Relaxed structures from a DFT study of the etch step (*N)3Si(NH2) + HF(g) → (*N)3SiF + NH3(g) (HF replacing NH2) on amorphous Si3N4 with 4.3 NH2 and 4.3 NH per nm²

They can include metastable forms, forms that only their symmetry keeps from distorting, and reference structures, such as a clean host or a free molecule. Many lattices were held, and may come from another functional. Learned potentials proposed many of the starting structures, and made any amorphous part.

A slab (1 F, 29 H, 46 N and 31 Si atoms), relaxed in r2SCAN+rVV10 with the first 39 atoms held:
107
Lattice="10.7284 0 0 0.5929 10.8538 0 0 0 22.5" pbc="T T F"
H 2.188 4.547 6
H 5.754 2.33 6.18
H 10.494 4.261 6.169
H 3.997 7.335 6.398
H 6.981 8.052 6.418
H 3.483 2.948 6.589
H 6.258 10.457 6.727
H 5.228 4.859 6.786
Si 1.007 4.577 6.898
H 1.956 8.568 7.009
H 10.335 1.802 7.179
N 3.734 6.919 7.282
Si 5.192 1.868 7.478
N 3.711 2.662 7.536
N 8.811 6.255 7.483
H 2.967 10.382 7.474
N 5.474 0.144 7.553
H 8.732 0.884 7.606
H 11.187 8.916 7.608
N 0.959 6.191 7.706
Si 7.428 7.49 7.714
N 8.138 0.096 7.828
Si 4.791 5.75 7.882
Si 2.231 7.385 7.867
N 10.335 8.554 8.019
N 1.193 3.546 8.275
Si 10.277 6.88 8.401
N 3.258 10.443 8.433
Si 10.619 2.415 8.501
N 6.178 6.616 8.522
Si 6.697 0.455 8.707
N 6.376 2.136 8.839
Si 2.889 3.427 8.774
Si 9.291 9.658 8.783
Si 8.696 4.95 8.914
N 7.897 8.588 8.904
N 9.094 3.269 8.985
N 3.942 4.813 9.137
N 2.371 7.853 9.543
Si 2.256 0.793 9.617
N 0.533 1.129 9.557
Si 3.485 9.26 9.627
Si 7.497 3.03 9.839
N 9.812 5.952 9.788
N 7.276 4.742 9.896
N 3.064 2.26 10.002
N 4.979 8.623 10
Si 6.638 8.912 10.039
Si 6.417 6.196 10.212
N 7.098 10.527 10.343
N 9.639 10.515 10.318
Si 3.9 5.106 10.819
N 3.418 10.554 10.809
Si 10.522 0.261 10.893
Si 1.958 7.072 11.094
N 7.043 7.577 11.093
N 2.258 5.358 11.221
N 5.01 6.281 11.25
Si 10.084 5.711 11.445
N 7.796 2.472 11.46
Si 8.418 10.333 11.512
Si 3.64 2.45 11.625
N 4.63 3.791 11.58
Si 4.692 7.941 11.615
N 0.96 9.676 11.607
N 0.385 7.051 11.778
N 10.599 4.11 11.868
N 3.029 7.995 12.14
N 4.736 1.266 12.224
N 10.488 1.342 12.268
Si 9.473 2.784 12.268
Si 4.378 10.702 12.257
Si 10.634 8.574 12.425
N 8.956 8.856 12.38
Si 6.44 1.778 12.532
H 4.973 4.078 12.489
N 8.79 6.028 12.544
Si 7.928 7.493 12.531
N 2.228 2.691 12.619
Si 1.621 4.346 12.558
N 5.261 9.273 12.586
Si 2.143 9.365 12.831
N 7.372 0.389 12.89
H 8.443 5.247 13.093
Si 1.273 1.391 13.209
N 2.941 10.827 13.316
H 5.781 9.127 13.445
F 2.931 4.899 13.566
H 7.842 10.681 13.722
N 6.172 2.792 13.892
N 8.971 3.127 13.909
N 0.857 8.821 13.88
N 7.008 7.592 14.007
H 6.771 3.563 14.145
H 10.473 5.167 14.121
H 6.274 6.903 14.134
N 0.715 4.871 14.232
H 8.316 2.437 14.268
H 5.235 2.873 14.257
H 9.776 3.051 14.524
H 0.978 8.132 14.61
H 1.275 5.579 14.696
N 0.788 1.824 14.841
H 0.74 4.009 14.795
H 7.582 7.6 14.842
H 10.79 1.202 15.188
H 1.579 1.717 15.471

A slab (1 F, 29 H, 46 N and 31 Si atoms), relaxed in r2SCAN+rVV10 with the first 39 atoms held:
107
Lattice="10.7284 0 0 0.5929 10.8538 0 0 0 22.5" pbc="T T F"
H 2.188 4.547 6
H 5.754 2.33 6.18
H 10.494 4.261 6.169
H 3.997 7.335 6.398
H 6.981 8.052 6.418
H 3.483 2.948 6.589
H 6.258 10.457 6.727
H 5.228 4.859 6.786
Si 1.007 4.577 6.898
H 1.956 8.568 7.009
H 10.335 1.802 7.179
N 3.734 6.919 7.282
Si 5.192 1.868 7.478
N 3.711 2.662 7.536
N 8.811 6.255 7.483
H 2.967 10.382 7.474
N 5.474 0.144 7.553
H 8.732 0.884 7.606
H 11.187 8.916 7.608
N 0.959 6.191 7.706
Si 7.428 7.49 7.714
N 8.138 0.096 7.828
Si 4.791 5.75 7.882
Si 2.231 7.385 7.867
N 10.335 8.554 8.019
N 1.193 3.546 8.275
Si 10.277 6.88 8.401
N 3.258 10.443 8.433
Si 10.619 2.415 8.501
N 6.178 6.616 8.522
Si 6.697 0.455 8.707
N 6.376 2.136 8.839
Si 2.889 3.427 8.774
Si 9.291 9.658 8.783
Si 8.696 4.95 8.914
N 7.897 8.588 8.904
N 9.094 3.269 8.985
N 3.942 4.813 9.137
N 2.371 7.853 9.543
Si 2.261 0.793 9.618
N 0.54 1.14 9.562
Si 3.486 9.261 9.629
Si 7.495 3.03 9.839
N 9.801 5.959 9.785
N 7.275 4.743 9.895
N 3.072 2.263 10.001
N 4.981 8.626 9.992
Si 6.639 8.921 10.038
Si 6.426 6.204 10.217
N 7.103 10.533 10.344
N 9.645 10.525 10.313
Si 3.931 5.092 10.823
N 3.428 10.558 10.808
Si 10.523 0.273 10.898
Si 1.969 7.07 11.103
N 7.027 7.598 11.102
N 5.013 6.285 11.248
N 2.309 5.342 11.289
Si 10.03 5.756 11.448
N 7.786 2.459 11.46
Si 8.428 10.332 11.51
Si 3.661 2.45 11.62
N 4.65 3.786 11.587
Si 4.71 7.949 11.611
N 0.959 9.694 11.621
N 11.111 7.057 11.735
N 10.516 4.117 11.824
N 3.04 7.998 12.134
N 4.737 1.267 12.246
N 10.486 1.364 12.267
Si 9.424 2.769 12.283
Si 1.44 4.244 12.338
Si 4.374 10.704 12.268
Si 10.643 8.567 12.416
N 8.966 8.856 12.364
Si 6.449 1.767 12.546
H 5.114 4.008 12.464
N 8.733 6.037 12.521
N 2.231 2.72 12.589
Si 7.905 7.515 12.556
N 5.258 9.278 12.593
Si 2.144 9.365 12.835
N 7.384 0.381 12.898
Si 1.272 1.412 13.233
H 8.556 5.316 13.216
N 2.933 10.837 13.311
H 5.809 9.134 13.437
H 7.854 10.657 13.72
N 6.193 2.869 13.828
F 1.398 4.942 13.794
N 9.008 3.205 13.915
N 0.885 8.748 13.876
N 7.014 7.645 14.032
H 6.246 6.991 14.145
H 6.923 3.465 14.19
H 8.558 2.442 14.414
H 5.395 2.76 14.433
H 9.878 3.376 14.419
H 1.083 7.932 14.445
N 0.781 1.871 14.819
H 7.648 7.53 14.83
H 9.915 6.453 15.181
H 0.149 1.215 15.265
H 1.556 2.046 15.448
H 10.03 7.999 15.678
N 9.491 7.145 15.794
H 9.639 6.823 16.745

A slab (1 F, 29 H, 46 N and 31 Si atoms), relaxed in r2SCAN+rVV10 with the first 39 atoms held:
107
Lattice="10.7284 0 0 0.5929 10.8538 0 0 0 22.5" pbc="T T F"
H 2.188 4.547 6
H 5.754 2.33 6.18
H 10.494 4.261 6.169
H 3.997 7.335 6.398
H 6.981 8.052 6.418
H 3.483 2.948 6.589
H 6.258 10.457 6.727
H 5.228 4.859 6.786
Si 1.007 4.577 6.898
H 1.956 8.568 7.009
H 10.335 1.802 7.179
N 3.734 6.919 7.282
Si 5.192 1.868 7.478
N 3.711 2.662 7.536
N 8.811 6.255 7.483
H 2.967 10.382 7.474
N 5.474 0.144 7.553
H 8.732 0.884 7.606
H 11.187 8.916 7.608
N 0.959 6.191 7.706
Si 7.428 7.49 7.714
N 8.138 0.096 7.828
Si 4.791 5.75 7.882
Si 2.231 7.385 7.867
N 10.335 8.554 8.019
N 1.193 3.546 8.275
Si 10.277 6.88 8.401
N 3.258 10.443 8.433
Si 10.619 2.415 8.501
N 6.178 6.616 8.522
Si 6.697 0.455 8.707
N 6.376 2.136 8.839
Si 2.889 3.427 8.774
Si 9.291 9.658 8.783
Si 8.696 4.95 8.914
N 7.897 8.588 8.904
N 9.094 3.269 8.985
N 3.942 4.813 9.137
N 2.371 7.853 9.543
Si 2.259 0.793 9.618
N 0.537 1.139 9.566
Si 3.485 9.262 9.63
Si 7.494 3.031 9.841
N 9.807 5.959 9.789
N 7.274 4.743 9.891
N 3.08 2.259 9.994
N 4.978 8.628 10
Si 6.637 8.916 10.04
Si 6.423 6.202 10.216
N 7.098 10.53 10.342
N 9.639 10.517 10.319
Si 3.923 5.099 10.819
N 3.418 10.557 10.81
Si 10.517 0.268 10.901
Si 1.959 7.078 11.1
N 7.039 7.588 11.096
N 5.007 6.291 11.238
N 2.294 5.351 11.261
N 7.785 2.467 11.463
Si 10.031 5.752 11.454
Si 8.414 10.335 11.515
Si 3.663 2.449 11.612
N 4.639 3.799 11.61
Si 4.693 7.946 11.618
N 0.955 9.682 11.615
N 10.526 4.12 11.848
N 11.108 7.056 11.768
N 3.025 7.996 12.144
N 4.736 1.266 12.233
N 10.477 1.361 12.271
Si 9.416 2.771 12.288
Si 1.464 4.246 12.341
Si 4.373 10.706 12.264
Si 10.625 8.579 12.431
N 8.946 8.858 12.386
H 4.947 4.102 12.531
N 8.729 6.026 12.523
Si 6.438 1.781 12.56
N 2.226 2.699 12.565
Si 7.901 7.502 12.553
N 5.255 9.278 12.588
Si 2.136 9.371 12.842
N 7.376 0.391 12.894
Si 1.268 1.406 13.221
H 8.574 5.307 13.224
N 2.934 10.838 13.316
H 5.752 9.115 13.46
H 7.876 10.694 13.736
N 6.207 2.794 13.916
N 8.987 3.224 13.906
N 1.664 4.993 13.936
N 0.851 8.819 13.881
H 1.264 5.926 13.989
N 6.977 7.595 14.017
H 6.798 3.597 14.075
H 3.161 5.099 14.191
H 6.266 6.882 14.166
H 5.271 2.96 14.257
F 4.165 5.118 14.337
H 8.408 2.562 14.413
H 9.831 3.363 14.455
H 1.278 4.419 14.684
H 0.949 8.179 14.656
N 0.797 1.885 14.82
H 7.53 7.676 14.862
H 10.753 1.342 15.191
H 1.566 1.811 15.479

A slab (1 F, 26 H, 45 N and 31 Si atoms), relaxed in r2SCAN+rVV10 with the first 39 atoms held:
103
Lattice="10.7284 0 0 0.5929 10.8538 0 0 0 22.5" pbc="T T F"
H 2.188 4.547 6
H 5.754 2.33 6.18
H 10.494 4.261 6.169
H 3.997 7.335 6.398
H 6.981 8.052 6.418
H 3.483 2.948 6.589
H 6.258 10.457 6.727
H 5.228 4.859 6.786
Si 1.007 4.577 6.898
H 1.956 8.568 7.009
H 10.335 1.802 7.179
N 3.734 6.919 7.282
Si 5.192 1.868 7.478
N 3.711 2.662 7.536
N 8.811 6.255 7.483
H 2.967 10.382 7.474
N 5.474 0.144 7.553
H 8.732 0.884 7.606
H 11.187 8.916 7.608
N 0.959 6.191 7.706
Si 7.428 7.49 7.714
N 8.138 0.096 7.828
Si 4.791 5.75 7.882
Si 2.231 7.385 7.867
N 10.335 8.554 8.019
N 1.193 3.546 8.275
Si 10.277 6.88 8.401
N 3.258 10.443 8.433
Si 10.619 2.415 8.501
N 6.178 6.616 8.522
Si 6.697 0.455 8.707
N 6.376 2.136 8.839
Si 2.889 3.427 8.774
Si 9.291 9.658 8.783
Si 8.696 4.95 8.914
N 7.897 8.588 8.904
N 9.094 3.269 8.985
N 3.942 4.813 9.137
N 2.371 7.853 9.543
Si 2.261 0.793 9.617
N 0.539 1.139 9.561
Si 3.486 9.261 9.629
Si 7.495 3.03 9.838
N 9.802 5.959 9.785
N 7.274 4.741 9.892
N 3.072 2.263 9.999
N 4.981 8.626 9.995
Si 6.639 8.919 10.039
Si 6.426 6.202 10.216
N 7.102 10.532 10.344
N 9.645 10.523 10.314
Si 3.929 5.096 10.823
N 3.429 10.559 10.806
Si 10.525 0.269 10.898
Si 1.963 7.074 11.106
N 7.037 7.593 11.099
N 5.014 6.286 11.249
N 2.306 5.345 11.288
Si 10.031 5.754 11.449
N 7.786 2.458 11.458
Si 8.426 10.337 11.51
Si 3.66 2.451 11.618
N 4.647 3.789 11.587
Si 4.701 7.949 11.613
N 0.963 9.688 11.614
N 11.105 7.06 11.74
N 10.518 4.117 11.828
N 3.036 7.998 12.14
N 4.738 1.268 12.242
N 10.488 1.361 12.267
Si 9.426 2.767 12.284
Si 1.443 4.243 12.34
Si 4.373 10.705 12.264
Si 10.641 8.573 12.422
N 8.962 8.863 12.373
Si 6.448 1.772 12.541
H 5.11 4.007 12.466
N 8.72 6.023 12.51
Si 7.919 7.512 12.544
N 2.231 2.717 12.586
N 5.262 9.28 12.587
Si 2.139 9.365 12.843
N 7.384 0.388 12.898
Si 1.273 1.41 13.233
H 8.601 5.333 13.246
N 2.937 10.836 13.311
H 5.773 9.123 13.45
H 7.857 10.668 13.722
N 6.192 2.879 13.821
F 1.411 4.935 13.795
N 9.007 3.198 13.915
N 0.867 8.782 13.877
N 7.034 7.645 14.034
H 6.941 3.448 14.189
H 6.374 6.901 14.237
H 8.58 2.422 14.416
H 5.411 2.75 14.445
H 9.871 3.396 14.419
H 1.004 8.023 14.533
N 0.785 1.871 14.819
H 7.627 7.773 14.846
H 0.17 1.206 15.276
H 1.557 2.076 15.442

A slab (1 F, 26 H, 45 N and 31 Si atoms), relaxed in r2SCAN+rVV10 with the first 39 atoms held:
103
Lattice="10.7284 0 0 0.5929 10.8538 0 0 0 22.5" pbc="T T F"
H 2.188 4.547 6
H 5.754 2.33 6.18
H 10.494 4.261 6.169
H 3.997 7.335 6.398
H 6.981 8.052 6.418
H 3.483 2.948 6.589
H 6.258 10.457 6.727
H 5.228 4.859 6.786
Si 1.007 4.577 6.898
H 1.956 8.568 7.009
H 10.335 1.802 7.179
N 3.734 6.919 7.282
Si 5.192 1.868 7.478
N 3.711 2.662 7.536
N 8.811 6.255 7.483
H 2.967 10.382 7.474
N 5.474 0.144 7.553
H 8.732 0.884 7.606
H 11.187 8.916 7.608
N 0.959 6.191 7.706
Si 7.428 7.49 7.714
N 8.138 0.096 7.828
Si 4.791 5.75 7.882
Si 2.231 7.385 7.867
N 10.335 8.554 8.019
N 1.193 3.546 8.275
Si 10.277 6.88 8.401
N 3.258 10.443 8.433
Si 10.619 2.415 8.501
N 6.178 6.616 8.522
Si 6.697 0.455 8.707
N 6.376 2.136 8.839
Si 2.889 3.427 8.774
Si 9.291 9.658 8.783
Si 8.696 4.95 8.914
N 7.897 8.588 8.904
N 9.094 3.269 8.985
N 3.942 4.813 9.137
N 2.371 7.853 9.543
Si 2.262 0.794 9.617
N 0.542 1.139 9.56
Si 3.484 9.263 9.632
Si 7.497 3.029 9.839
N 9.797 5.963 9.782
N 7.275 4.742 9.895
N 3.082 2.26 9.994
N 4.979 8.627 9.995
Si 6.637 8.921 10.038
Si 6.425 6.202 10.215
N 7.104 10.533 10.345
N 9.649 10.52 10.314
Si 3.932 5.09 10.826
N 3.424 10.561 10.812
Si 10.53 0.267 10.899
Si 1.963 7.071 11.104
N 7.03 7.595 11.101
N 5.014 6.284 11.248
N 2.307 5.342 11.291
Si 10.027 5.754 11.442
N 7.793 2.457 11.459
Si 8.43 10.334 11.509
Si 3.657 2.446 11.619
N 4.643 3.785 11.597
Si 4.702 7.946 11.612
N 0.962 9.683 11.62
N 11.104 7.054 11.736
N 10.507 4.114 11.795
N 3.036 7.991 12.138
N 4.735 1.267 12.253
N 10.494 1.359 12.265
Si 9.439 2.755 12.273
Si 1.432 4.226 12.309
Si 4.368 10.703 12.273
Si 10.641 8.567 12.424
N 8.963 8.859 12.37
H 5.11 3.999 12.477
N 8.727 6.031 12.515
Si 7.915 7.517 12.544
Si 6.453 1.768 12.55
N 2.208 2.703 12.555
N 5.255 9.277 12.59
Si 2.136 9.351 12.848
N 7.389 0.382 12.896
H 8.506 5.311 13.191
Si 1.277 1.392 13.259
N 2.931 10.818 13.327
H 5.781 9.122 13.446
H 7.907 10.684 13.738
N 6.222 2.889 13.823
F 1.358 4.868 13.796
N 9.074 3.183 13.924
N 0.868 8.757 13.876
N 7.032 7.644 14.033
H 7.052 3.316 14.219
H 6.377 6.899 14.246
H 9.796 3.783 14.309
H 8.997 2.376 14.538
H 5.489 2.708 14.493
H 1.004 7.994 14.528
H 7.621 7.794 14.844
N 0.867 1.698 14.899
H 0.863 2.657 15.22
H 1.391 1.127 15.547
